Relaxed surfaces of WV13S26 (P-3)

Miller indices refer to the conventional cell with roughly a = 12.1 Å, c = 5.7 Å. A slab's termination, or an adsorbate's site, needn't be the most stable one. Unless it was free, the lattice is the bulk crystal's, which may come from another functional.

A (0001) slab (52 S, 26 V and 2 W atoms, net moment 29.1 μB), relaxed in RPBE with the first 41 atoms held:
80
Lattice="12.1159 0 0 -6.058 10.4927 0 0 0 25.2884" pbc="T T F"
W 0 0 6.837
S 6.957 0.309 7.643
S 0.504 2.065 7.583
S 2.847 4.313 7.643
S 8.37 5.87 7.643
S -4.522 9.024 7.583
S 4.018 9.897 7.583
S -0.485 5.177 7.691
S 1.817 7.484 7.691
S -1.332 8.325 7.691
S 3.687 1.07 7.757
S 9.346 2.658 7.757
S 5.141 6.765 7.757
S 6.058 3.498 7.875
V 0 0 9.142
V 5.543 1.488 9.111
V -0.976 3.487 9.099
V 8.056 4.057 9.111
V 4.575 4.949 9.111
V 3.526 7.904 9.099
V -2.55 9.594 9.099
V 8.608 0.898 9.186
V 2.532 2.588 9.186
V 1.483 5.544 9.174
V -1.998 6.436 9.174
V 7.034 7.006 9.186
V 0.515 9.005 9.174
S 0 6.995 10.395
S 0.92 3.731 10.51
S -3.287 7.83 10.51
S 2.367 9.424 10.51
S 1.845 0.543 10.597
S 10.723 1.326 10.597
S 7.409 2.168 10.581
S 4.231 2.992 10.581
S -2.308 4.607 10.624
S 6.534 5.332 10.581
S 3.222 6.19 10.624
S 5.606 8.624 10.597
S -0.914 10.188 10.624
W 0 0 12.164
S 0.469 1.903 13.529
S -4.644 9.135 13.529
S 4.176 9.947 13.529
S 7.041 0.314 14.073
S 3.817 1.052 14.111
S 9.297 2.78 14.111
S 2.809 4.238 14.073
S -0.52 5.158 14.142
S 8.323 5.941 14.073
S 5.06 6.661 14.111
S 1.852 7.463 14.142
S -1.331 8.364 14.142
S 6.058 3.498 14.315
V 0 0 14.724
V 5.588 1.477 15.517
V 8.043 4.101 15.517
V 4.543 4.915 15.517
V 8.645 1.014 15.595
V 2.613 2.499 15.595
V -1.103 3.525 15.613
V 1.391 5.466 15.58
V -2.02 6.555 15.58
V 6.916 6.98 15.595
V 3.556 7.775 15.613
V 0.629 8.965 15.58
V -2.454 9.685 15.613
S 1.764 0.47 16.435
S 10.827 1.293 16.435
S 5.583 8.73 16.435
S 0 6.995 16.833
S 0.903 3.598 16.884
S -3.393 7.912 16.884
S 2.49 9.475 16.884
S 7.452 2.196 17.014
S 4.234 2.941 17.014
S 6.488 5.355 17.014
S -2.352 4.663 17.084
S 3.196 6.124 17.084
S -0.844 10.198 17.084

A (0001) slab with C added as an adsorbate (1 C, 52 S, 26 V and 2 W atoms, net moment 29.6 μB), relaxed in RPBE with the first 53 atoms held:
81
Lattice="12.1159 0 0 -6.058 10.4927 0 0 0 25.2884" pbc="T T F"
S 7.408 2.174 6.136
S 4.237 2.99 6.136
S -2.315 4.609 6.097
S 6.529 5.328 6.136
S 3.224 6.183 6.097
S -0.909 10.193 6.097
S 0.916 3.715 6.213
S -3.299 7.842 6.213
S 2.383 9.428 6.213
S 1.899 0.57 6.312
S 10.672 1.36 6.312
S 0 6.995 6.332
S 5.602 8.563 6.312
V 0 0 7.389
V 8.6 0.929 7.545
V 2.563 2.58 7.545
V 7.011 6.983 7.545
V 5.54 1.48 7.634
V -0.996 3.482 7.641
V 8.064 4.058 7.634
V 4.569 4.955 7.634
V 1.472 5.525 7.557
V -2.009 6.455 7.557
V 3.54 7.889 7.641
V 0.537 9.005 7.557
V -2.544 9.614 7.641
S 6.058 3.498 8.854
S 3.691 1.069 8.969
S 9.345 2.662 8.969
S -0.476 5.161 9.04
S 5.138 6.762 8.969
S 1.827 7.5 9.04
S -1.351 8.324 9.04
S 6.972 0.305 9.083
S 0.452 1.869 9.057
S 2.836 4.303 9.083
S 8.366 5.885 9.083
S -4.665 9.167 9.057
S 4.213 9.949 9.057
W 0 0 10.624
S 1.845 0.543 12.191
S 10.723 1.326 12.191
S 7.409 2.168 12.207
S 4.231 2.992 12.207
S -2.308 4.607 12.164
S 6.534 5.332 12.207
S 3.222 6.19 12.164
S 5.606 8.624 12.191
S -0.914 10.188 12.164
S 0.92 3.731 12.279
S -3.287 7.83 12.279
S 2.367 9.424 12.279
S 0 6.995 12.394
V 0.062 0.014 13.647
V 8.562 0.911 13.614
V 2.535 2.608 13.604
V 1.481 5.541 13.621
V -1.994 6.431 13.62
V 7.044 6.972 13.613
V 0.491 9.01 13.619
V 5.522 1.492 13.704
V -0.989 3.524 13.684
V 8.059 4.049 13.692
V 4.57 4.95 13.692
V 3.495 7.858 13.691
V -2.54 9.582 13.674
S 6.053 3.498 14.925
S 4.081 9.92 14.901
S 3.659 1.061 15.039
S 9.346 2.652 15.034
S 5.132 6.768 15.033
S 0.456 2.085 15.07
S -0.486 5.192 15.107
S 1.824 7.489 15.114
S -1.331 8.327 15.103
S -4.563 8.964 15.067
S 6.953 0.307 15.162
S 2.845 4.318 15.156
S 8.378 5.853 15.158
W 0.19 0.056 16.132
C 4.525 10.061 16.606

A (0001) slab with C added as an adsorbate (1 C, 52 S, 26 V and 2 W atoms, net moment 28.3 μB), relaxed in RPBE with the first 41 atoms held:
81
Lattice="12.1159 0 0 -6.058 10.4927 0 0 0 25.2884" pbc="T T F"
W 0 0 6.837
S 6.957 0.309 7.643
S 0.504 2.065 7.583
S 2.847 4.313 7.643
S 8.37 5.87 7.643
S -4.522 9.024 7.583
S 4.018 9.897 7.583
S -0.485 5.177 7.691
S 1.817 7.484 7.691
S -1.332 8.325 7.691
S 3.687 1.07 7.757
S 9.346 2.658 7.757
S 5.141 6.765 7.757
S 6.058 3.498 7.875
V 0 0 9.142
V 5.543 1.488 9.111
V -0.976 3.487 9.099
V 8.056 4.057 9.111
V 4.575 4.949 9.111
V 3.526 7.904 9.099
V -2.55 9.594 9.099
V 8.608 0.898 9.186
V 2.532 2.588 9.186
V 1.483 5.544 9.174
V -1.998 6.436 9.174
V 7.034 7.006 9.186
V 0.515 9.005 9.174
S 0 6.995 10.395
S 0.92 3.731 10.51
S -3.287 7.83 10.51
S 2.367 9.424 10.51
S 1.845 0.543 10.597
S 10.723 1.326 10.597
S 7.409 2.168 10.581
S 4.231 2.992 10.581
S -2.308 4.607 10.624
S 6.534 5.332 10.581
S 3.222 6.19 10.624
S 5.606 8.624 10.597
S -0.914 10.188 10.624
W 0 0 12.164
S -4.72 9.139 13.504
S 0.519 1.9 13.594
S 4.154 9.943 13.579
S 0.038 5.084 13.688
S 7.079 0.131 13.93
S 9.404 2.774 13.971
S 3.076 3.984 14.031
S 3.919 0.848 14.137
S 2.05 7.324 14.086
S 8.293 5.862 14.166
S 5.181 6.497 14.165
S -1.407 8.162 14.224
S 6.179 3.321 14.299
V 12.06 0.043 14.775
C -0.45 5.536 15.294
V 8.844 0.848 15.35
V -0.904 3.524 15.367
V 0.776 8.846 15.432
V 5.781 1.29 15.492
V 8.153 3.878 15.523
V 1.626 5.113 15.454
V 2.78 2.293 15.606
V 4.684 4.711 15.573
V 3.666 7.587 15.632
V -2.293 6.386 15.745
V -2.349 9.567 15.694
V 6.879 6.837 15.758
S 1.837 0.318 16.434
S 10.9 1.314 16.463
S 5.612 8.643 16.465
S 0.07 6.718 16.556
S 1.049 3.399 16.821
S 2.57 9.336 16.797
S 7.63 1.979 16.917
S 4.388 2.725 17.036
S -2.308 4.429 17.092
S 6.555 5.136 17.098
S 3.263 5.915 17.068
S -3.408 7.838 17.053
S -0.634 9.99 17.064

A (0001) slab (52 S, 26 V and 2 W atoms, net moment 29.9 μB), relaxed in RPBE with the first 53 atoms held:
80
Lattice="12.1159 0 0 -6.058 10.4927 0 0 0 25.2884" pbc="T T F"
S 7.408 2.174 6.136
S 4.237 2.99 6.136
S -2.315 4.609 6.097
S 6.529 5.328 6.136
S 3.224 6.183 6.097
S -0.909 10.193 6.097
S 0.916 3.715 6.213
S -3.299 7.842 6.213
S 2.383 9.428 6.213
S 1.899 0.57 6.312
S 10.672 1.36 6.312
S 0 6.995 6.332
S 5.602 8.563 6.312
V 0 0 7.389
V 8.6 0.929 7.545
V 2.563 2.58 7.545
V 7.011 6.983 7.545
V 5.54 1.48 7.634
V -0.996 3.482 7.641
V 8.064 4.058 7.634
V 4.569 4.955 7.634
V 1.472 5.525 7.557
V -2.009 6.455 7.557
V 3.54 7.889 7.641
V 0.537 9.005 7.557
V -2.544 9.614 7.641
S 6.058 3.498 8.854
S 3.691 1.069 8.969
S 9.345 2.662 8.969
S -0.476 5.161 9.04
S 5.138 6.762 8.969
S 1.827 7.5 9.04
S -1.351 8.324 9.04
S 6.972 0.305 9.083
S 0.452 1.869 9.057
S 2.836 4.303 9.083
S 8.366 5.885 9.083
S -4.665 9.167 9.057
S 4.213 9.949 9.057
W 0 0 10.624
S 1.845 0.543 12.191
S 10.723 1.326 12.191
S 7.409 2.168 12.207
S 4.231 2.992 12.207
S -2.308 4.607 12.164
S 6.534 5.332 12.207
S 3.222 6.19 12.164
S 5.606 8.624 12.191
S -0.914 10.188 12.164
S 0.92 3.731 12.279
S -3.287 7.83 12.279
S 2.367 9.424 12.279
S 0 6.995 12.394
V 0 0 13.629
V 8.568 0.889 13.588
V 2.544 2.628 13.587
V 1.477 5.555 13.635
V -1.985 6.436 13.635
V 7.062 6.976 13.587
V 0.509 8.994 13.635
V 5.538 1.489 13.697
V -0.981 3.527 13.657
V 8.058 4.052 13.697
V 4.578 4.952 13.697
V 3.494 7.879 13.656
V -2.514 9.579 13.656
S 6.058 3.498 14.926
S 3.673 1.065 15.01
S 9.358 2.648 15.01
S 5.144 6.78 15.01
S -0.486 5.179 15.106
S 1.816 7.482 15.106
S -1.33 8.325 15.106
S 6.956 0.311 15.157
S 0.497 2.063 15.2
S 2.849 4.313 15.157
S 8.369 5.869 15.157
S -4.52 9.031 15.202
S 4.023 9.892 15.2
W 0 0 15.941
